Relaxed structures: Pm-3m Ti3InN(100) on P4/mmm Ba2Nb5O9(001)

5 cells of Ti3InN(100) on 5 of Ba2Nb5O9(001), with [01-2] along [120]; the film is strained by −0.2% and −0.2% in the plane and +0.5% along its normal. The learned potential PET-MAD placed the film on the substrate, for up to three pairs of terminations. DFT then relaxed up to 6 Å on each side of the interface, with the rest of the substrate held and the rest of the film rigid, and the same atoms of each slab alone.

The interface (10 Ba, 15 In, 15 N, 25 Nb, 45 O and 45 Ti atoms), relaxed in r2SCAN+rVV10:
155
Lattice="4.1681 8.3361 0 -8.3361 4.1681 0 0 0 38.4" pbc="T T F"
O -2.09 2.077 7.681
O -6.258 6.245 7.681
O -2.09 6.245 7.681
O 2.078 6.245 7.681
O -2.09 10.414 7.681
Ba -8.329 4.166 7.813
Ba -4.161 4.166 7.813
Ba 0.007 4.166 7.813
Ba -4.161 8.334 7.813
Ba 0.007 8.334 7.813
O -0.001 2.082 9.642
O -6.25 4.165 9.642
O -2.082 4.165 9.642
O -4.169 6.25 9.642
O -0.001 6.25 9.642
O -6.25 8.332 9.642
O -2.082 8.332 9.642
O 2.086 8.332 9.642
O -4.169 10.418 9.642
O -0.001 10.418 9.642
Nb -2.084 2.082 9.659
Nb -6.252 6.25 9.659
Nb -2.084 6.25 9.659
Nb 2.084 6.25 9.659
Nb -2.084 10.418 9.659
O -2.086 2.081 11.632
O -6.254 6.249 11.632
O -2.086 6.249 11.632
O 2.082 6.249 11.632
O -2.086 10.417 11.632
Ba -8.335 4.167 11.782
Ba -4.167 4.167 11.782
Ba 0.001 4.167 11.782
Ba -4.167 8.335 11.782
Ba 0.001 8.335 11.782
O -4.169 10.419 13.568
O -4.165 2.091 13.679
O 0.001 2.089 13.676
O -6.249 4.174 13.664
O -2.084 4.166 13.663
O -4.17 6.245 13.675
O -0.005 6.242 13.679
O -6.255 8.326 13.664
O -2.07 8.329 13.66
O 2.07 8.339 13.66
Nb -2.085 2.09 13.806
Nb -2.084 6.243 13.806
Nb 2.078 6.245 13.79
Nb -6.253 6.25 13.801
Nb -2.079 10.424 13.79
O -4.162 8.323 15.749
Nb -4.168 10.418 15.671
O -0.007 0.009 15.75
Nb -4.158 2.095 15.789
Nb -0.008 2.089 15.796
Nb -6.257 4.185 15.781
O -4.176 4.171 15.796
Nb -2.084 4.166 15.818
O 0.007 4.162 15.796
Nb -4.16 6.244 15.795
Nb -0.011 6.237 15.789
Nb -6.248 8.316 15.781
Nb -2.088 8.322 15.767
Nb 2.087 8.348 15.768
O -0.001 8.334 15.856
O -4.169 10.42 17.684
Nb 2.102 6.228 17.756
Nb -2.104 10.441 17.755
Nb -2.118 2.04 17.907
O -4.192 2.25 17.915
O -0.018 2.18 17.925
O -6.445 4.175 17.89
O -2.086 4.167 17.854
O 0.023 6.082 17.916
O -4.151 6.152 17.924
Nb -2.05 6.293 17.907
O -6.059 8.326 17.891
O 2.171 8.27 17.886
O -2.172 8.399 17.887
Nb -6.252 6.25 18.012
Ti -0.383 2.307 19.9
Ti -4.111 2.744 19.905
Ti -6.954 3.649 19.885
Ti -0.059 5.582 19.906
Ti -3.785 6.023 19.898
Ti 2.663 7.869 19.947
Ti -2.66 8.798 19.946
Ti -5.55 8.851 19.886
N -2.493 1.407 20.067
N -1.674 6.923 20.066
N 0.959 3.826 20.322
N -5.124 4.503 20.322
N -4.167 10.417 20.331
Ti 0.002 8.331 20.421
Ti -6.25 6.249 20.765
In -2.082 4.164 22.091
Ti -2.509 1.333 22.187
Ti -1.656 6.994 22.187
In 0.315 0.772 22.324
Ti 0.79 3.876 22.348
Ti -4.953 4.453 22.347
In 1.301 6.684 22.266
In -4.479 7.557 22.324
In -1.297 9.98 22.266
Ti -4.166 10.417 22.305
Ti -6.25 6.248 24.261
N -1.655 7.083 24.316
Ti 0.002 8.332 24.311
N 1.659 9.581 24.317
Ti -0.875 2.52 24.352
Ti -3.744 2.904 24.366
N 0.824 3.742 24.387
N -4.988 4.586 24.387
Ti 2.502 5.003 24.382
Ti -0.42 5.424 24.367
Ti -3.289 5.809 24.352
Ti 2.908 7.926 24.383
Ti -2.903 8.738 24.383
N -4.166 10.416 24.378
Ti -2.497 11.663 24.381
Ti 0.836 3.747 26.447
Ti -4.999 4.581 26.447
Ti -1.665 7.081 26.447
Ti 1.67 9.582 26.447
Ti -4.166 10.416 26.447
In -2.083 4.165 26.457
In -7.918 4.998 26.457
In 1.252 6.665 26.457
In -4.583 7.499 26.457
In -1.249 10 26.457
N 0.832 3.747 28.489
N -5.003 4.58 28.489
N -1.669 7.081 28.489
N 1.665 9.582 28.489
N -4.17 10.416 28.489
Ti -0.834 2.494 28.608
Ti -3.748 2.917 28.609
Ti -0.414 5.418 28.609
Ti -3.335 5.829 28.608
Ti -6.249 6.251 28.609
Ti 2.921 7.918 28.609
Ti 0 8.33 28.608
Ti -2.915 8.752 28.609
Ti -5.835 9.163 28.608
Ti -2.501 11.664 28.608
Ti 0.837 3.747 30.547
Ti -4.998 4.58 30.547
Ti -1.664 7.081 30.547
Ti 1.671 9.582 30.547
Ti -4.165 10.415 30.547
In -2.08 4.163 30.739
In -7.915 4.997 30.739
In 1.254 6.664 30.739
In -4.581 7.497 30.739
In -1.247 9.998 30.739

The strained slab of Pm-3m Ti3InN(100) alone (15 In, 15 N and 45 Ti atoms), relaxed in r2SCAN+rVV10:
75
Lattice="4.1681 8.3361 0 -8.3361 4.1681 0 0 0 24" pbc="T T F"
N 0.846 3.735 6.66
N -4.99 4.568 6.66
N -1.655 7.069 6.66
N 1.679 9.57 6.66
N -4.156 10.404 6.66
Ti -0.822 2.484 6.93
Ti -3.739 2.901 6.93
Ti -0.405 5.402 6.93
Ti -3.322 5.819 6.93
Ti -6.24 6.236 6.93
Ti 2.93 7.903 6.93
Ti 0.012 8.319 6.93
Ti -2.906 8.736 6.93
Ti -5.823 9.153 6.93
Ti -2.489 11.654 6.93
Ti 0.846 3.735 8.884
In -2.072 4.152 8.897
Ti -4.989 4.568 8.884
In -7.907 4.985 8.897
In 1.262 6.652 8.897
Ti -1.655 7.069 8.884
In -4.573 7.486 8.897
Ti 1.679 9.57 8.884
In -1.238 9.987 8.897
Ti -4.156 10.403 8.884
Ti -0.821 2.484 10.987
Ti -3.739 2.901 10.987
N 0.846 3.735 10.962
N -4.99 4.569 10.962
Ti -0.405 5.402 10.987
Ti -3.322 5.819 10.987
Ti -6.24 6.235 10.987
N -1.655 7.069 10.962
Ti 2.929 7.903 10.987
Ti 0.012 8.32 10.987
Ti -2.906 8.736 10.987
Ti -5.823 9.153 10.987
N 1.679 9.57 10.962
N -4.156 10.404 10.962
Ti -2.489 11.654 10.987
Ti 0.846 3.735 13.058
In -2.072 4.152 13.068
Ti -4.989 4.568 13.058
In -7.908 4.986 13.068
In 1.262 6.653 13.068
Ti -1.655 7.069 13.058
In -4.573 7.487 13.068
Ti 1.68 9.57 13.058
In -1.239 9.987 13.068
Ti -4.156 10.403 13.058
N 0.842 3.734 15.101
N -4.993 4.568 15.101
N -1.659 7.069 15.101
N 1.675 9.57 15.101
N -4.16 10.403 15.101
Ti -0.824 2.482 15.219
Ti -3.738 2.904 15.22
Ti -0.404 5.405 15.22
Ti -3.325 5.816 15.219
Ti -6.239 6.239 15.22
Ti 2.931 7.906 15.22
Ti 0.01 8.317 15.219
Ti -2.905 8.74 15.22
Ti -5.825 9.151 15.219
Ti -2.491 11.652 15.219
Ti 0.847 3.734 17.159
Ti -4.988 4.568 17.159
Ti -1.654 7.069 17.159
Ti 1.681 9.569 17.159
Ti -4.154 10.403 17.159
In -2.07 4.15 17.351
In -7.905 4.984 17.351
In 1.264 6.651 17.351
In -4.571 7.485 17.351
In -1.237 9.986 17.351

The interface (10 Ba, 15 In, 15 N, 25 Nb, 45 O and 45 Ti atoms), relaxed in r2SCAN+rVV10:
155
Lattice="4.1681 8.3361 0 -8.3361 4.1681 0 0 0 38.4" pbc="T T F"
O -2.09 2.077 7.64
O -6.258 6.245 7.64
O -2.09 6.245 7.64
O 2.078 6.245 7.64
O -2.09 10.414 7.64
Ba -8.329 4.166 7.772
Ba -4.161 4.166 7.772
Ba 0.007 4.166 7.772
Ba -4.161 8.334 7.772
Ba 0.007 8.334 7.772
Nb -2.084 2.082 9.618
O -0.001 2.082 9.601
O -6.25 4.165 9.601
O -2.082 4.165 9.601
Nb -6.252 6.25 9.618
O -4.169 6.25 9.601
Nb -2.084 6.25 9.618
O -0.001 6.25 9.601
Nb 2.084 6.25 9.618
O -6.25 8.332 9.601
O -2.082 8.332 9.601
O 2.086 8.332 9.601
O -4.169 10.418 9.601
Nb -2.084 10.418 9.618
O -0.001 10.418 9.601
O -2.086 2.081 11.591
O -6.254 6.249 11.591
O -2.086 6.249 11.591
O 2.082 6.249 11.591
O -2.086 10.417 11.591
Ba -8.335 4.167 11.741
Ba -4.167 4.167 11.741
Ba 0.001 4.167 11.741
Ba -4.167 8.335 11.741
Ba 0.001 8.335 11.741
O -6.249 4.164 13.588
O 2.067 4.162 13.559
O -4.168 6.229 13.565
O 0 6.245 13.587
O -2.068 8.331 13.558
O -4.168 10.431 13.554
O -4.156 2.088 13.696
O -0.012 2.069 13.695
O -2.075 4.151 13.7
Nb -6.265 6.244 13.734
Nb -2.082 6.233 13.734
Nb 2.08 6.259 13.731
O 2.075 8.344 13.691
Nb -2.071 10.419 13.732
Nb -2.083 2.079 13.795
O -4.169 8.33 15.625
Nb -6.251 4.165 15.717
O -4.156 4.163 15.738
O 0.001 4.15 15.733
Nb -4.167 6.244 15.676
Nb -0.003 6.246 15.716
Nb -6.254 8.329 15.666
Nb -2.08 8.324 15.667
O 0.001 8.341 15.726
O 4.159 8.331 15.725
Nb -4.167 10.419 15.66
Nb 2.077 8.348 15.848
Nb -4.147 2.086 15.854
Nb -0.018 2.069 15.857
Nb -2.075 4.143 15.863
O -6.251 4.16 17.738
O 0.005 6.247 17.737
O -4.131 6.332 17.732
O -6.193 8.299 17.723
O -2.157 8.368 17.712
O -4.2 10.358 17.709
Nb -2.168 10.43 17.745
Nb -6.163 6.231 17.773
Nb 2.075 6.158 17.75
Nb -2.062 6.332 17.762
Nb -2.087 2.066 17.889
O 0.059 1.971 17.985
O -4.232 2.142 17.99
O -1.997 4.218 17.997
O 2 8.261 17.98
Ti 0.651 1.634 20.112
Ti -1.732 4.747 20.126
Ti 1.722 7.637 20.11
Ti -0.629 10.686 20.123
In 1.268 4.571 20.249
In -4.66 5.309 20.27
In -1.222 7.734 20.277
Ti -4.103 8.218 20.304
In -3.652 11.155 20.26
In -2.069 2.013 20.623
N -1.653 4.919 22.232
N -7.473 5.744 22.223
N 1.697 7.391 22.22
N -0.833 10.73 22.229
Ti -0.339 3.3 22.33
Ti -6.237 4.072 22.326
Ti 0.028 6.154 22.321
Ti -2.924 6.547 22.336
Ti -5.84 7.009 22.325
N -4.151 8.23 22.319
Ti 3.412 8.603 22.309
Ti 0.388 9.015 22.331
Ti -2.47 9.463 22.313
Ti -5.379 9.916 22.299
Ti -3.377 3.707 22.354
In -2.066 1.982 24.369
In 1.272 4.499 24.407
Ti -1.658 4.905 24.363
In -4.583 5.322 24.412
Ti -7.485 5.752 24.359
Ti 1.71 7.394 24.356
In -1.231 7.806 24.405
Ti -4.152 8.247 24.395
Ti -0.827 10.716 24.361
In -3.723 11.155 24.401
Ti -0.399 3.237 26.487
Ti -3.317 3.649 26.485
Ti -6.234 4.071 26.487
N -1.651 4.902 26.46
N -7.486 5.736 26.46
Ti 0.017 6.15 26.485
Ti -2.9 6.571 26.487
Ti -5.818 6.984 26.485
N 1.683 7.403 26.46
N -4.152 8.237 26.46
Ti 3.352 8.651 26.485
Ti 0.435 9.072 26.487
Ti -2.484 9.485 26.485
Ti -5.401 9.906 26.487
N -0.817 10.737 26.46
In -2.062 1.985 28.557
In 1.273 4.485 28.557
Ti -1.647 4.902 28.574
In -4.562 5.319 28.557
Ti -7.482 5.735 28.574
Ti 1.687 7.402 28.574
In -1.228 7.82 28.557
Ti -4.148 8.236 28.574
Ti -0.814 10.737 28.574
In -3.729 11.154 28.557
Ti -0.393 3.23 30.552
Ti -3.313 3.649 30.552
Ti -6.228 4.064 30.552
Ti 0.022 6.15 30.552
Ti -2.893 6.565 30.552
Ti -5.814 6.984 30.552
Ti 3.356 8.651 30.552
Ti 0.441 9.065 30.552
Ti -2.479 9.484 30.552
Ti -5.394 9.899 30.552
N -1.643 4.899 30.808
N -7.478 5.732 30.808
N 1.692 7.399 30.808
N -4.143 8.233 30.808
N -0.809 10.734 30.808

The strained slab of Pm-3m Ti3InN(100) alone (15 In, 15 N and 45 Ti atoms), relaxed in r2SCAN+rVV10:
75
Lattice="4.1681 8.3361 0 -8.3361 4.1681 0 0 0 24" pbc="T T F"
In -2.065 1.959 6.646
In 1.27 4.46 6.646
In -4.566 5.294 6.646
In -1.231 7.794 6.646
In -3.732 11.129 6.646
Ti -1.647 4.877 6.809
Ti -7.483 5.71 6.809
Ti 1.687 7.378 6.809
Ti -4.148 8.211 6.809
Ti -0.814 10.712 6.809
N -1.649 4.876 8.833
N -7.484 5.71 8.833
N 1.685 7.377 8.833
N -4.15 8.211 8.833
N -0.816 10.711 8.833
Ti -0.398 3.209 8.852
Ti -3.316 3.626 8.852
Ti -6.233 4.043 8.852
Ti 0.018 6.127 8.852
Ti -2.899 6.544 8.852
Ti -5.817 6.96 8.852
Ti 3.353 8.627 8.852
Ti 0.435 9.045 8.852
Ti -2.482 9.461 8.852
Ti -5.4 9.878 8.852
In -2.066 1.959 10.931
In 1.268 4.459 10.931
Ti -1.649 4.876 10.921
In -4.567 5.293 10.931
Ti -7.485 5.71 10.921
Ti 1.685 7.377 10.921
In -1.232 7.794 10.931
Ti -4.15 8.211 10.921
Ti -0.816 10.712 10.921
In -3.733 11.128 10.931
Ti -0.399 3.211 13.031
Ti -3.318 3.623 13.029
Ti -6.234 4.045 13.031
N -1.651 4.876 13.004
N -7.487 5.71 13.004
Ti 0.017 6.124 13.029
Ti -2.9 6.545 13.031
Ti -5.818 6.958 13.029
N 1.683 7.377 13.004
N -4.152 8.211 13.004
Ti 3.351 8.625 13.029
Ti 0.434 9.046 13.031
Ti -2.484 9.459 13.029
Ti -5.401 9.88 13.031
N -0.818 10.711 13.004
In -2.062 1.959 15.101
In 1.272 4.46 15.101
Ti -1.648 4.876 15.118
In -4.563 5.293 15.101
Ti -7.483 5.709 15.118
Ti 1.687 7.377 15.118
In -1.228 7.794 15.101
Ti -4.149 8.21 15.118
Ti -0.814 10.711 15.118
In -3.729 11.128 15.101
Ti -0.393 3.204 17.096
Ti -3.313 3.623 17.096
Ti -6.228 4.038 17.096
Ti 0.021 6.124 17.096
Ti -2.894 6.539 17.096
Ti -5.814 6.958 17.096
Ti 3.356 8.625 17.096
Ti 0.441 9.04 17.096
Ti -2.48 9.459 17.096
Ti -5.395 9.873 17.096
N -1.643 4.873 17.352
N -7.478 5.706 17.352
N 1.691 7.373 17.352
N -4.144 8.207 17.352
N -0.809 10.708 17.352

The interface (10 Ba, 15 In, 15 N, 25 Nb, 45 O and 45 Ti atoms), relaxed in r2SCAN+rVV10:
155
Lattice="4.1681 8.3361 0 -8.3361 4.1681 0 0 0 38.4" pbc="T T F"
O -4.167 2.089 7.524
O 0.001 2.089 7.524
O -6.254 4.17 7.522
O -2.086 4.17 7.522
O 2.082 4.17 7.522
O -4.167 6.257 7.524
O 0.001 6.257 7.524
O -2.086 8.338 7.522
O 2.082 8.338 7.522
O -4.167 10.425 7.524
Nb -2.077 2.091 7.639
Nb -6.245 6.259 7.639
Nb -2.078 6.259 7.639
Nb 2.091 6.259 7.639
Nb -2.078 10.427 7.639
Nb -4.167 2.083 9.579
Nb 0.001 2.083 9.579
Nb -6.249 4.161 9.579
Nb -2.081 4.161 9.579
Nb -4.167 6.251 9.579
Nb 0.001 6.251 9.579
Nb -6.249 8.329 9.579
Nb -2.081 8.329 9.579
Nb 2.087 8.329 9.579
Nb -4.167 10.419 9.579
O -8.334 4.167 9.686
O -4.166 4.167 9.686
O 0.002 4.167 9.686
O -4.166 8.335 9.686
O 0.002 8.335 9.686
Nb -2.082 2.085 11.638
Nb -6.25 6.253 11.638
Nb -2.082 6.253 11.638
Nb 2.086 6.253 11.638
Nb -2.082 10.421 11.638
O -4.168 2.084 11.75
O 0 2.084 11.75
O -6.252 4.168 11.75
O -2.084 4.168 11.75
O 2.084 4.168 11.75
O -4.168 6.252 11.75
O 0 6.252 11.75
O -2.084 8.336 11.75
O 2.084 8.336 11.75
O -4.168 10.42 11.75
Ba 0.001 0 13.639
Ba -4.164 4.167 13.639
Ba 0.002 4.166 13.639
Ba -4.166 8.336 13.614
Ba 0.003 8.338 13.639
O -2.081 2.085 13.721
O -6.255 6.228 13.779
O -2.056 6.248 13.779
O 2.062 6.258 13.779
O -2.077 10.446 13.779
Nb -2.08 2.083 15.723
O 0.02 2.081 15.723
O -2.077 4.185 15.72
O 2.054 4.177 15.684
O -4.174 6.218 15.683
Nb -2.084 6.24 15.736
Nb -6.259 6.255 15.737
Nb 2.091 6.262 15.737
O -2.047 8.327 15.684
O 2.086 8.32 15.722
Nb -2.069 10.416 15.736
O -0.013 10.422 15.719
O -4.155 10.453 15.685
O -6.248 4.167 15.837
O 0.004 6.251 15.837
Ba -4.164 8.335 17.358
Ba -0.002 0.015 17.649
O -2.084 2.088 17.578
Ba -4.157 4.15 17.647
Ba -0.012 4.16 17.648
Ba 0.021 8.342 17.647
O 2.282 6.184 17.818
O -2.273 6.317 17.816
O -6.18 6.443 17.817
O -2.145 10.225 17.817
Ti 2.635 5.922 19.839
Ti -2.624 6.577 19.839
Ti -5.916 6.793 19.84
Ti -2.403 9.87 19.838
N 1.185 4.491 20.18
N -4.486 5.338 20.18
N -1.167 8.003 20.18
N -3.83 11.322 20.181
N -2.072 2.077 20.448
Ti -0.834 0.433 20.717
Ti -0.427 3.314 20.715
Ti -3.31 3.723 20.713
Ti -6.24 4.161 20.661
Ti 0.008 6.248 20.661
Ti 0.451 9.175 20.715
In -4.158 8.33 21.981
Ti 1.432 4.549 22.375
Ti -4.543 5.583 22.375
Ti -1.412 7.942 22.375
Ti -3.768 11.076 22.376
In -1.672 5.051 22.513
In -7.434 5.845 22.513
In 1.695 7.439 22.512
In -0.878 10.814 22.512
Ti -2.073 2.078 22.573
Ti -0.371 3.324 24.528
Ti -3.319 3.777 24.528
Ti -6.24 4.161 24.495
N 1.279 4.585 24.451
N -4.581 5.43 24.451
Ti 0.011 6.245 24.496
Ti -2.94 6.699 24.528
Ti -5.786 7.114 24.528
N -1.257 7.905 24.45
Ti 3.344 8.712 24.526
Ti 0.396 9.165 24.527
Ti -2.526 9.545 24.528
Ti -5.373 9.958 24.528
N -3.732 11.228 24.451
N -2.072 2.077 24.566
Ti -2.071 2.076 26.583
Ti 1.263 4.577 26.583
In -1.655 4.995 26.593
Ti -4.572 5.41 26.583
In -7.49 5.828 26.593
In 1.679 7.495 26.593
Ti -1.238 7.911 26.583
In -4.156 8.329 26.593
In -0.822 10.83 26.593
Ti -3.738 11.246 26.583
N -2.075 2.076 28.625
N 1.259 4.577 28.625
N -4.576 5.41 28.625
N -1.242 7.911 28.625
N -3.742 11.246 28.625
Ti -0.82 0.412 28.745
Ti -0.406 3.324 28.744
Ti -3.321 3.747 28.745
Ti -6.242 4.158 28.744
Ti 0.014 6.248 28.745
Ti -2.907 6.659 28.744
Ti -5.822 7.081 28.745
Ti 0.427 9.16 28.744
Ti -2.487 9.582 28.745
Ti -5.408 9.993 28.744
Ti -2.07 2.076 30.684
Ti 1.264 4.577 30.684
Ti -4.571 5.41 30.684
Ti -1.236 7.911 30.684
Ti -3.737 11.245 30.684
In -1.653 4.993 30.875
In -7.488 5.826 30.875
In 1.682 7.494 30.875
In -4.154 8.327 30.875
In -0.819 10.828 30.875
